Relaxed structures from a DFT study of Ge on C's site at the single Shockley stacking fault (4,2) on (0001) in SiC (P63mc)

They can include metastable forms and reference structures, such as a clean host or a free molecule. Learned potentials proposed many of the starting structures, and made any amorphous part.

A guest at one site (C143GeSi144), relaxed in r2SCAN:
288
Lattice="9.2357 -5.3322 0 0 10.6644 0 -1.5393 -0.8887 30.214" pbc="T T T"
C 4.616 -2.666 1.883
C 7.695 -2.666 1.884
C 0 0 1.884
C 3.078 0 1.884
C 6.156 0.001 1.883
C 1.539 2.666 1.884
C 4.618 2.666 1.884
C 7.697 2.666 1.883
C -0.001 5.331 1.883
C 3.079 5.331 1.883
C 6.158 5.333 1.883
C 1.539 7.997 1.884
Si 6.155 -3.554 2.506
Si 1.539 -0.889 2.506
Si 4.618 -0.889 2.506
Si 7.694 -0.888 2.506
Si -0.001 1.777 2.506
Si 3.078 1.777 2.506
Si 6.159 1.778 2.506
Si 1.539 4.443 2.506
Si 4.619 4.444 2.506
Si 7.696 4.443 2.506
Si 0 7.107 2.506
Si 3.078 7.107 2.506
C 6.153 -3.552 4.39
C 1.539 -0.89 4.392
C 4.617 -0.889 4.392
C 7.692 -0.887 4.39
C -0.002 1.778 4.392
C 3.079 1.778 4.392
C 6.16 1.78 4.39
C 1.539 4.443 4.392
C 4.621 4.445 4.39
C 7.696 4.444 4.392
C 0 7.105 4.39
C 3.078 7.105 4.39
Si 7.691 -4.44 5.012
Si 3.078 -1.784 5.012
Si 6.155 -1.777 5.02
Si 1.539 0.889 5.015
Si 4.623 0.892 5.012
Si 7.696 0.889 5.02
Si -0.006 3.558 5.012
Si 3.084 3.558 5.012
Si 6.158 3.556 5.02
Si 1.539 6.219 5.02
Si 4.618 6.221 5.02
Si 0 8.881 5.012
C 7.684 -4.439 6.892
C 3.08 -1.79 6.892
C 6.156 -1.777 6.91
C 1.539 0.889 6.906
C 4.629 0.894 6.892
C 7.696 0.889 6.909
C -0.01 3.562 6.892
C 3.088 3.562 6.892
C 6.158 3.555 6.91
C 1.539 6.22 6.91
C 4.618 6.221 6.909
C -0.002 8.874 6.892
Si 4.619 -2.669 7.542
Si 7.695 -2.666 7.538
Si -0.027 -0.015 7.499
Si 3.105 -0.015 7.499
Si 6.16 0 7.542
Si 1.539 2.696 7.499
Si 4.618 2.666 7.538
Si 7.695 2.664 7.542
Si -0.002 5.335 7.542
Si 3.08 5.335 7.542
Si 6.154 5.332 7.542
Si 1.539 7.997 7.538
C 4.62 -2.669 9.438
C 7.695 -2.666 9.437
C -0.04 -0.023 9.372
C 3.118 -0.023 9.372
C 6.16 0 9.438
C 1.539 2.712 9.372
C 4.618 2.666 9.437
C 7.694 2.663 9.438
C -0.002 5.335 9.438
C 3.08 5.335 9.438
C 6.153 5.332 9.438
C 1.539 7.997 9.437
Si 1.539 0.889 9.782
Si 7.689 -4.441 10.064
Si 3.079 -1.785 10.064
Si 6.154 -1.776 10.068
Si 4.624 0.891 10.064
Si 7.696 0.889 10.068
Si -0.006 3.559 10.064
Si 3.084 3.559 10.064
Si 6.159 3.556 10.068
Si 1.539 6.218 10.068
Si 4.617 6.221 10.068
Si -0.001 8.88 10.064
C 7.619 -4.44 11.962
C 3.114 -1.846 11.962
C 6.149 -1.773 11.961
Ge 1.539 0.889 11.951
C 4.694 0.892 11.962
C 7.696 0.889 11.959
C -0.042 3.619 11.962
C 3.12 3.619 11.962
C 6.164 3.559 11.961
C 1.539 6.212 11.961
C 4.617 6.221 11.959
C -0.036 8.819 11.962
Si 6.116 -3.546 12.593
Si 4.617 -0.888 12.595
Si 7.668 -0.858 12.593
Si 6.198 1.787 12.593
Si 1.539 4.442 12.595
Si 7.697 4.444 12.595
Si 4.646 4.474 12.593
Si -0.013 7.069 12.593
Si 3.091 7.069 12.593
Si 1.539 -1.144 12.687
Si -0.222 1.905 12.687
Si 3.3 1.905 12.687
C 6.148 -3.548 14.49
C 4.614 -0.887 14.485
C 7.685 -0.885 14.49
C 6.166 1.785 14.49
C 1.539 4.439 14.485
C 4.629 4.448 14.49
C 7.7 4.445 14.485
C 0.001 7.098 14.49
C 3.076 7.098 14.49
C 1.539 -0.938 14.554
C -0.043 1.802 14.554
C 3.121 1.802 14.554
Si 4.609 -2.666 15.117
Si -0.004 -0.002 15.123
Si 3.082 -0.002 15.123
Si 6.152 0.007 15.117
Si 1.539 2.67 15.123
Si 7.704 2.666 15.117
Si -0.004 5.325 15.117
Si 3.082 5.325 15.117
Si 6.161 5.339 15.117
Si 7.668 -2.65 15.156
Si 4.646 2.682 15.156
Si 1.539 7.965 15.156
C 4.613 -2.665 17.007
C 7.68 -2.657 17.031
C -0.001 -0.001 17.011
C 3.079 -0.001 17.011
C 6.153 0.003 17.007
C 1.539 2.667 17.011
C 4.634 2.675 17.031
C 7.7 2.667 17.007
C -0.001 5.327 17.007
C 3.079 5.327 17.007
C 6.16 5.335 17.007
C 1.539 7.98 17.031
Si 7.695 -4.441 17.643
Si 3.076 -1.78 17.643
Si 6.146 -1.772 17.649
Si 1.539 0.889 17.639
Si 4.619 0.892 17.643
Si 7.696 0.889 17.637
Si -0.004 3.554 17.643
Si 3.081 3.554 17.643
Si 6.167 3.561 17.649
Si 1.539 6.209 17.649
Si 4.617 6.221 17.637
Si 0.002 8.884 17.643
C 7.696 -4.443 19.534
C 3.078 -1.778 19.534
C 6.152 -1.775 19.537
C 1.539 0.889 19.531
C 4.618 0.889 19.534
C 7.696 0.889 19.53
C -0.001 3.554 19.534
C 3.079 3.554 19.534
C 6.162 3.558 19.537
C 1.539 6.215 19.537
C 4.617 6.221 19.53
C 0 8.886 19.534
Si 4.615 -2.666 20.157
Si 7.694 -2.665 20.155
Si 0 0 20.155
Si 3.078 0 20.155
Si 6.156 0.002 20.157
Si 1.539 2.666 20.155
Si 4.619 2.667 20.155
Si 7.698 2.666 20.157
Si -0.001 5.33 20.157
Si 3.079 5.33 20.157
Si 6.158 5.334 20.157
Si 1.539 7.996 20.155
C 4.617 -2.667 22.041
C 7.695 -2.666 22.04
C 0 0 22.04
C 3.078 0 22.04
C 6.157 0.001 22.041
C 1.539 2.666 22.04
C 4.618 2.666 22.04
C 7.697 2.665 22.041
C -0.001 5.332 22.041
C 3.079 5.332 22.041
C 6.157 5.333 22.041
C 1.539 7.997 22.04
Si 6.156 -3.555 22.671
Si 1.539 -0.889 22.669
Si 4.617 -0.889 22.67
Si 7.696 -0.889 22.671
Si -0.001 1.777 22.669
Si 3.078 1.777 22.669
Si 6.157 1.778 22.671
Si 1.539 4.443 22.67
Si 4.618 4.443 22.671
Si 7.696 4.443 22.67
Si 0 7.109 22.671
Si 3.078 7.109 22.671
C 6.157 -3.555 24.561
C 1.539 -0.889 24.56
C 4.617 -0.889 24.56
C 7.696 -0.889 24.561
C -0.001 1.777 24.56
C 3.078 1.777 24.56
C 6.157 1.777 24.561
C 1.539 4.443 24.56
C 4.618 4.443 24.561
C 7.696 4.443 24.56
C 0 7.109 24.561
C 3.078 7.109 24.561
Si 4.617 -2.666 25.183
Si 7.696 -2.666 25.183
Si 0 0 25.183
Si 3.078 0 25.183
Si 6.157 0 25.183
Si 1.539 2.666 25.183
Si 4.617 2.666 25.183
Si 7.696 2.666 25.183
Si 0 5.332 25.183
Si 3.078 5.332 25.183
Si 6.157 5.332 25.183
Si 1.539 7.998 25.183
C 4.617 -2.666 27.068
C 7.696 -2.666 27.068
C 0 0 27.068
C 3.078 0 27.068
C 6.157 0 27.068
C 1.539 2.666 27.068
C 4.617 2.666 27.068
C 7.696 2.666 27.068
C 0 5.332 27.068
C 3.078 5.332 27.068
C 6.157 5.332 27.068
C 1.539 7.998 27.068
Si 7.696 -4.444 27.693
Si 3.078 -1.777 27.693
Si 6.157 -1.778 27.693
Si 1.539 0.889 27.693
Si 4.617 0.889 27.693
Si 7.696 0.888 27.693
Si 0 3.554 27.693
Si 3.078 3.555 27.693
Si 6.157 3.555 27.693
Si 1.539 6.221 27.693
Si 4.617 6.221 27.693
Si 0 8.887 27.693
C 7.696 -4.444 29.578
C 3.078 -1.777 29.577
C 6.156 -1.778 29.578
C 1.539 0.889 29.578
C 4.618 0.889 29.578
C 7.696 0.888 29.578
C 0 3.554 29.577
C 3.078 3.555 29.578
C 6.157 3.555 29.577
C 1.539 6.22 29.578
C 4.617 6.221 29.578
C 0 8.887 29.578
Si 3.078 -3.555 30.207
Si 6.156 -3.555 30.207
Si -1.54 -0.889 30.207
Si 1.539 -0.889 30.207
Si 4.617 -0.889 30.207
Si 0 1.777 30.207
Si 3.078 1.777 30.207
Si 6.157 1.777 30.207
Si -1.54 4.443 30.207
Si 1.539 4.443 30.207
Si 4.618 4.444 30.207
Si 0 7.109 30.207

A guest at one site (C143GeSi144), relaxed in r2SCAN:
288
Lattice="9.2357 -5.3322 0 0 10.6644 0 -1.5393 -0.8887 30.214" pbc="T T T"
Si 7.652 -2.661 0.003
Si 0 0 0.014
Si 6.154 0 0.014
Si 9.208 0.032 0.003
Si 7.737 2.671 0.003
Si 3.077 5.329 0.014
Si 6.182 5.365 0.003
Si 1.522 7.957 0.003
Si 4.632 7.957 0.003
Si 3.077 -0.257 0.094
Si 1.316 2.793 0.095
Si 4.838 2.793 0.094
C 4.619 -2.678 1.905
C 7.685 -2.663 1.905
C 0.006 0.003 1.913
C 6.149 0.003 1.913
C 7.706 2.669 1.905
C -0.009 5.339 1.905
C 3.077 5.324 1.913
C 6.164 5.339 1.905
C 1.536 7.987 1.905
C 3.077 -0.05 1.963
C 1.495 2.69 1.963
C 4.659 2.69 1.963
Si 6.156 -3.556 2.538
Si 7.691 -0.887 2.533
Si 3.077 1.777 2.509
Si 7.699 4.445 2.533
Si -0.001 7.109 2.538
Si 3.077 7.104 2.533
Si 1.529 -0.907 2.558
Si 4.626 -0.907 2.558
Si -0.021 1.778 2.558
Si 6.176 1.778 2.558
Si 1.527 4.459 2.558
Si 4.628 4.459 2.558
C 6.157 -3.555 4.427
C 1.531 -0.895 4.437
C 4.625 -0.895 4.437
C 7.697 -0.889 4.423
C -0.01 1.774 4.437
C 3.078 1.777 4.41
C 6.166 1.774 4.437
C 7.695 4.443 4.423
C 1.537 4.453 4.437
C 4.619 4.453 4.437
C -0.001 7.11 4.427
C 3.078 7.111 4.423
Si 1.538 0.888 5.048
Si 4.618 0.888 5.048
Si 3.078 3.556 5.048
Si 7.692 -4.447 5.057
Si 3.078 -1.778 5.054
Si 6.162 -1.779 5.057
Si 7.7 0.886 5.057
Si -0.001 3.555 5.054
Si 6.158 3.555 5.054
Si 1.539 6.226 5.057
Si 4.617 6.226 5.057
Si -0.005 8.885 5.057
C 7.694 -4.444 6.941
C 3.079 -1.777 6.939
C 6.16 -1.778 6.941
C 1.54 0.89 6.935
C 4.618 0.89 6.935
C 7.699 0.888 6.941
C 0 3.556 6.939
C 3.079 3.555 6.935
C 6.158 3.556 6.939
C 1.54 6.225 6.941
C 4.618 6.225 6.941
C -0.002 8.887 6.941
Si 4.619 -2.664 7.57
Si 7.698 -2.666 7.57
Si 0 0.001 7.567
Si 3.079 0.001 7.566
Si 6.158 0.001 7.567
Si 1.54 2.667 7.566
Si 4.618 2.667 7.566
Si 7.696 2.666 7.57
Si 0.002 5.333 7.57
Si 3.079 5.333 7.567
Si 6.156 5.333 7.57
Si 1.539 8 7.57
C 4.619 -2.664 9.46
C 7.698 -2.665 9.46
C 0.002 0.002 9.458
C 3.08 0.002 9.457
C 6.158 0.002 9.458
C 1.541 2.668 9.457
C 4.619 2.668 9.457
C 7.697 2.667 9.46
C 0.002 5.333 9.46
C 3.08 5.333 9.458
C 6.158 5.334 9.46
C 1.541 8 9.46
Si 7.698 -4.442 10.082
Si 3.08 -1.775 10.082
Si 6.159 -1.776 10.082
Si 1.541 0.89 10.081
Si 4.619 0.89 10.081
Si 7.698 0.89 10.082
Si 0.002 3.556 10.082
Si 3.08 3.556 10.081
Si 6.158 3.556 10.082
Si 1.541 6.223 10.082
Si 4.619 6.223 10.082
Si 0.001 8.889 10.082
C 7.698 -4.442 11.967
C 3.08 -1.775 11.967
C 6.159 -1.775 11.967
C 1.541 0.891 11.966
C 4.62 0.891 11.966
C 7.698 0.89 11.967
C 0.002 3.556 11.967
C 3.08 3.557 11.966
C 6.159 3.557 11.967
C 1.541 6.223 11.967
C 4.62 6.223 11.967
C 0.002 8.889 11.967
Si 6.159 -3.553 12.591
Si 1.541 -0.887 12.591
Si 4.62 -0.887 12.591
Si 7.698 -0.887 12.591
Si 0.002 1.779 12.591
Si 3.08 1.779 12.591
Si 6.159 1.779 12.591
Si 1.541 4.445 12.591
Si 4.62 4.445 12.591
Si 7.698 4.445 12.591
Si 0.002 7.111 12.591
Si 3.08 7.112 12.591
C 6.159 -3.553 14.477
C 1.541 -0.887 14.477
C 4.62 -0.887 14.476
C 7.699 -0.887 14.477
C 0.002 1.779 14.477
C 3.081 1.779 14.477
C 6.159 1.779 14.477
C 1.541 4.445 14.476
C 4.62 4.445 14.477
C 7.699 4.445 14.477
C 0.002 7.111 14.477
C 3.081 7.111 14.477
Si 4.62 -2.664 15.1
Si 7.698 -2.664 15.101
Si 0.002 0.002 15.101
Si 3.081 0.002 15.101
Si 6.159 0.002 15.1
Si 1.541 2.668 15.101
Si 4.62 2.668 15.101
Si 7.698 2.668 15.1
Si 0.002 5.334 15.1
Si 3.081 5.334 15.1
Si 6.159 5.334 15.1
Si 1.541 8 15.101
C 4.62 -2.665 16.985
C 7.698 -2.665 16.986
C 0.002 0.001 16.986
C 3.08 0.001 16.986
C 6.159 0.001 16.985
C 1.541 2.667 16.986
C 4.62 2.667 16.986
C 7.698 2.668 16.985
C 0.002 5.333 16.985
C 3.08 5.333 16.985
C 6.159 5.333 16.985
C 1.541 8 16.986
Si 7.698 -4.442 17.615
Si 3.08 -1.776 17.615
Si 6.159 -1.776 17.615
Si 1.541 0.89 17.615
Si 4.62 0.89 17.615
Si 7.698 0.89 17.613
Si 0.002 3.556 17.615
Si 3.081 3.556 17.615
Si 6.159 3.556 17.615
Si 1.541 6.222 17.615
Si 4.62 6.222 17.613
Si 0.002 8.888 17.615
C 7.697 -4.443 19.506
C 3.08 -1.778 19.506
C 6.158 -1.777 19.505
C 1.54 0.889 19.506
C 4.62 0.89 19.506
C 7.698 0.889 19.502
C 0.001 3.556 19.506
C 3.08 3.556 19.506
C 6.159 3.556 19.505
C 1.54 6.221 19.505
C 4.619 6.221 19.502
C 0.001 8.887 19.506
Si 4.619 -2.668 20.127
Si 7.696 -2.665 20.128
Si 0 0 20.128
Si 3.08 0 20.128
Si 6.16 0.001 20.127
Si 1.54 2.667 20.128
Si 4.62 2.667 20.128
Si 7.697 2.665 20.127
Si 0 5.334 20.127
Si 3.081 5.334 20.127
Si 6.156 5.333 20.127
Si 1.54 7.997 20.128
C 4.619 -2.67 22.011
C 7.695 -2.666 22.013
C -0.002 -0.002 22.012
C 3.081 -0.002 22.012
C 6.161 0 22.011
C 1.54 2.669 22.012
C 4.62 2.667 22.013
C 7.695 2.662 22.01
C -0.002 5.335 22.011
C 3.081 5.335 22.011
C 6.153 5.333 22.01
C 1.54 7.996 22.013
Si 6.158 -3.557 22.646
Si 1.54 -0.892 22.639
Si 4.627 -0.894 22.634
Si 7.698 -0.889 22.646
Si -0.002 1.778 22.639
Si 3.081 1.778 22.639
Si 6.157 1.775 22.646
Si 4.616 4.443 22.646
Si 7.688 4.438 22.634
Si 1.54 4.453 22.634
Si -0.001 7.11 22.646
Si 3.08 7.11 22.646
C 6.159 -3.56 24.541
C 1.539 -0.892 24.529
C 4.636 -0.901 24.515
C 7.7 -0.89 24.541
C -0.003 1.777 24.529
C 3.08 1.777 24.529
C 6.154 1.773 24.541
C 4.613 4.442 24.541
C 7.677 4.431 24.515
C 1.539 4.464 24.515
C -0.003 7.112 24.541
C 3.08 7.112 24.541
Si -0.027 -0.016 25.121
Si 3.104 -0.016 25.121
Si 1.539 2.695 25.121
Si 4.622 -2.669 25.165
Si 7.697 -2.668 25.167
Si 6.16 -0.005 25.165
Si 4.616 2.664 25.167
Si 7.691 2.664 25.165
Si 0.001 5.336 25.165
Si 3.076 5.336 25.165
Si 6.153 5.327 25.165
Si 1.539 7.999 25.167
C -0.042 -0.025 26.988
C 3.118 -0.025 26.988
C 1.538 2.712 26.988
C 4.621 -2.669 27.056
C 7.695 -2.668 27.061
C 6.159 -0.005 27.056
C 4.617 2.665 27.061
C 7.691 2.663 27.056
C 0 5.335 27.056
C 3.076 5.335 27.056
C 6.152 5.328 27.056
C 1.538 7.997 27.061
Si 1.538 0.887 27.401
Si 7.688 -4.444 27.685
Si 3.08 -1.786 27.685
Si 6.154 -1.778 27.693
Si 4.623 0.888 27.685
Si 7.695 0.887 27.685
Si -0.006 3.559 27.685
Si 3.082 3.559 27.685
Si 6.157 3.554 27.693
Si 1.538 6.218 27.693
Si 4.616 6.219 27.685
Si -0.004 8.879 27.685
C 7.618 -4.443 29.584
C 3.114 -1.846 29.584
C 6.148 -1.774 29.587
Ge 1.538 0.888 29.565
C 4.693 0.889 29.584
C 7.695 0.887 29.575
C -0.041 3.619 29.584
C 3.117 3.619 29.584
C 6.163 3.558 29.587
C 1.538 6.211 29.587
C 4.616 6.22 29.575
C -0.038 8.818 29.584

A guest at one site (C143GeSi144), relaxed in r2SCAN:
288
Lattice="9.2357 -5.3322 0 0 10.6644 0 -1.5393 -0.8887 30.214" pbc="T T T"
C 4.63 -2.672 1.895
C 7.667 -2.595 1.894
Ge 0.001 0.001 1.895
C 3.155 -0.009 1.894
C 6.158 0 1.89
C 7.65 2.606 1.894
C 1.569 2.738 1.894
C 4.607 2.66 1.895
C 0.001 5.346 1.895
C 3.079 5.333 1.89
C 6.081 5.323 1.894
C 1.586 7.938 1.894
Si 6.164 -3.558 2.522
Si 4.661 -0.9 2.524
Si 7.686 -0.845 2.524
Si 6.126 1.747 2.524
Si 3.072 1.774 2.522
Si 4.576 4.432 2.524
Si 1.551 4.487 2.524
Si 0.001 7.118 2.522
Si 3.111 7.079 2.524
Si 1.763 -1.017 2.624
Si 0.001 2.035 2.624
Si 7.474 4.315 2.624
C 6.162 -3.557 4.414
C 4.628 -0.896 4.421
C 7.699 -0.876 4.421
C 3.074 1.775 4.414
C 6.146 1.773 4.421
C 4.608 4.436 4.421
C 1.538 4.457 4.421
C 0 7.116 4.414
C 3.091 7.105 4.421
C 1.582 -0.913 4.488
C 0 1.827 4.488
C 7.654 4.419 4.488
Si 6.167 -1.778 5.048
Si 4.613 0.882 5.048
Si 7.693 0.897 5.048
Si 3.07 3.554 5.048
Si 1.544 6.23 5.048
Si 4.624 6.214 5.048
Si 7.693 -4.441 5.056
Si 3.109 -1.794 5.089
Si 1.544 0.892 5.056
Si 6.128 3.538 5.089
Si 0.001 3.589 5.089
Si 0.001 8.882 5.056
C 7.696 -4.443 6.944
C 6.162 -1.779 6.937
C 1.541 0.889 6.944
C 4.614 0.886 6.937
C 7.696 0.894 6.937
C 3.074 3.553 6.937
C 1.541 6.226 6.937
C 4.622 6.218 6.937
C 0 8.886 6.943
C 3.095 -1.787 6.963
C 6.141 3.546 6.963
C 0 3.574 6.963
Si 4.629 -2.672 7.58
Si 7.699 -2.663 7.575
Si 0 0 7.571
Si 3.08 -0.003 7.575
Si 6.158 0 7.568
Si 1.538 2.669 7.575
Si 4.607 2.66 7.58
Si 7.693 2.667 7.575
Si 0 5.345 7.58
Si 3.079 5.333 7.568
Si 6.156 5.329 7.575
Si 1.543 7.999 7.575
C 4.624 -2.669 9.469
C 7.697 -2.665 9.465
C 0 0 9.463
C 3.079 -0.001 9.465
C 6.158 0 9.461
C 1.539 2.667 9.465
C 4.613 2.663 9.469
C 7.696 2.667 9.465
C 0 5.339 9.469
C 3.079 5.332 9.461
C 6.157 5.332 9.465
C 1.54 7.999 9.465
Si 7.697 -4.443 10.087
Si 3.081 -1.778 10.087
Si 6.16 -1.777 10.089
Si 1.539 0.889 10.087
Si 4.617 0.887 10.089
Si 7.696 0.891 10.089
Si 0 3.557 10.087
Si 3.077 3.555 10.089
Si 6.155 3.554 10.087
Si 1.541 6.223 10.089
Si 4.619 6.219 10.089
Si 0 8.888 10.087
C 7.697 -4.443 11.972
C 3.08 -1.778 11.972
C 6.158 -1.777 11.973
C 1.54 0.889 11.972
C 4.618 0.888 11.973
C 7.696 0.889 11.973
C 0 3.556 11.972
C 3.078 3.556 11.973
C 6.157 3.555 11.972
C 1.541 6.221 11.973
C 4.618 6.22 11.973
C 0 8.887 11.972
Si 6.158 -3.555 12.597
Si 1.54 -0.889 12.597
Si 4.618 -0.889 12.598
Si 7.697 -0.888 12.598
Si 0 1.778 12.597
Si 3.079 1.777 12.597
Si 6.157 1.777 12.598
Si 1.539 4.444 12.598
Si 4.618 4.443 12.598
Si 7.696 4.443 12.597
Si 0 7.11 12.597
Si 3.079 7.11 12.598
C 6.158 -3.555 14.482
C 1.54 -0.889 14.482
C 4.618 -0.889 14.483
C 7.697 -0.888 14.483
C 0 1.778 14.482
C 3.079 1.777 14.482
C 6.157 1.778 14.483
C 1.539 4.444 14.483
C 4.618 4.443 14.483
C 7.697 4.444 14.482
C 0 7.11 14.482
C 3.079 7.11 14.483
Si 4.618 -2.666 15.107
Si 7.697 -2.666 15.107
Si 0 0 15.106
Si 3.079 0 15.107
Si 6.157 0 15.107
Si 1.54 2.666 15.107
Si 4.618 2.666 15.107
Si 7.697 2.666 15.107
Si 0 5.332 15.107
Si 3.079 5.332 15.107
Si 6.157 5.332 15.107
Si 1.54 7.998 15.107
C 4.618 -2.666 16.992
C 7.697 -2.666 16.991
C 0 0 16.991
C 3.079 0 16.991
C 6.157 0 16.992
C 1.54 2.666 16.991
C 4.618 2.666 16.992
C 7.697 2.666 16.992
C 0 5.332 16.992
C 3.079 5.332 16.992
C 6.157 5.332 16.992
C 1.54 7.998 16.991
Si 7.697 -4.443 17.621
Si 3.079 -1.777 17.621
Si 6.157 -1.777 17.621
Si 1.54 0.889 17.621
Si 4.618 0.889 17.621
Si 7.697 0.889 17.621
Si 0 3.555 17.621
Si 3.079 3.555 17.621
Si 6.157 3.555 17.621
Si 1.54 6.221 17.621
Si 4.618 6.221 17.621
Si 0 8.887 17.621
C 7.697 -4.443 19.512
C 3.079 -1.777 19.511
C 6.157 -1.777 19.511
C 1.54 0.889 19.511
C 4.618 0.889 19.511
C 7.697 0.889 19.512
C 0 3.555 19.511
C 3.079 3.555 19.511
C 6.157 3.555 19.512
C 1.54 6.221 19.511
C 4.618 6.221 19.512
C 0 8.887 19.511
Si 4.618 -2.665 20.133
Si 7.697 -2.665 20.134
Si 0.001 0 20.134
Si 3.079 0 20.133
Si 6.157 0 20.133
Si 1.539 2.667 20.133
Si 4.618 2.666 20.134
Si 7.697 2.666 20.134
Si 0.001 5.332 20.133
Si 3.078 5.332 20.133
Si 6.157 5.333 20.134
Si 1.54 7.998 20.134
C 4.619 -2.665 22.017
C 7.697 -2.664 22.018
C 0.001 0.001 22.018
C 3.079 -0.001 22.017
C 6.156 0 22.017
C 1.539 2.667 22.017
C 4.617 2.666 22.018
C 7.697 2.666 22.018
C 0.001 5.332 22.017
C 3.078 5.332 22.017
C 6.157 5.333 22.018
C 1.541 7.998 22.018
Si 6.157 -3.553 22.647
Si 1.541 -0.889 22.647
Si 7.697 -0.885 22.647
Si 0 1.779 22.647
Si 3.076 1.776 22.647
Si 6.157 1.777 22.647
Si 4.617 4.443 22.647
Si 7.697 4.444 22.647
Si 0.001 7.109 22.647
Si 3.082 7.108 22.647
Si 4.618 -0.888 22.651
Si 1.54 4.444 22.651
C 6.159 -3.552 24.537
C 1.541 -0.89 24.537
C 4.618 -0.888 24.545
C 7.697 -0.88 24.536
C -0.001 1.78 24.537
C 3.072 1.774 24.536
C 6.155 1.778 24.537
C 1.54 4.444 24.545
C 4.617 4.442 24.537
C 7.697 4.444 24.537
C 0.003 7.11 24.537
C 3.086 7.106 24.536
Si 4.621 -2.667 25.167
Si 7.697 -2.655 25.152
Si 0.002 0.001 25.156
Si 3.076 -0.001 25.167
Si 6.157 0.003 25.167
Si 1.537 2.665 25.167
Si 4.609 2.661 25.152
Si 7.697 2.664 25.156
Si 0.001 5.336 25.167
Si 3.081 5.331 25.167
Si 6.156 5.334 25.156
Si 1.549 7.993 25.152
C 7.697 -2.644 27.029
C 0.002 0.001 27.039
C 4.6 2.656 27.029
C 7.697 2.665 27.039
C 6.156 5.334 27.039
C 1.558 7.988 27.029
C 4.623 -2.667 27.056
C 3.075 -0.003 27.056
C 6.156 0.006 27.056
C 1.534 2.665 27.056
C 0.001 5.338 27.056
C 3.083 5.329 27.056
Si 7.697 -4.415 27.636
Si 6.133 3.541 27.636
Si 0.025 8.874 27.636
Si 3.083 -1.782 27.68
Si 6.159 -1.771 27.68
Si 1.535 0.887 27.685
Si 4.612 0.888 27.68
Si 7.697 0.894 27.685
Si -0.001 3.562 27.68
Si 3.074 3.551 27.68
Si 1.546 6.22 27.68
Si 4.623 6.219 27.685
C 7.697 -4.398 29.5
C 6.119 3.533 29.5
C 0.039 8.865 29.5
C 3.085 -1.783 29.57
C 6.16 -1.769 29.57
C 1.532 0.885 29.582
C 4.61 0.887 29.57
C 7.697 0.898 29.582
C 3.073 3.549 29.57
C -0.002 3.563 29.57
C 1.548 6.22 29.57
C 4.626 6.217 29.582
Si 7.697 4.444 29.929
Si 3.085 -3.558 30.211
Si 6.163 -3.544 30.203
Si 1.546 -0.898 30.203
Si 4.618 -0.888 30.206
Si -0.005 1.788 30.203
Si 3.073 1.774 30.211
Si 6.146 1.778 30.203
Si 1.54 4.444 30.206
Si 4.612 4.434 30.203
Si -1.539 4.451 30.211
Si 0.012 7.11 30.203
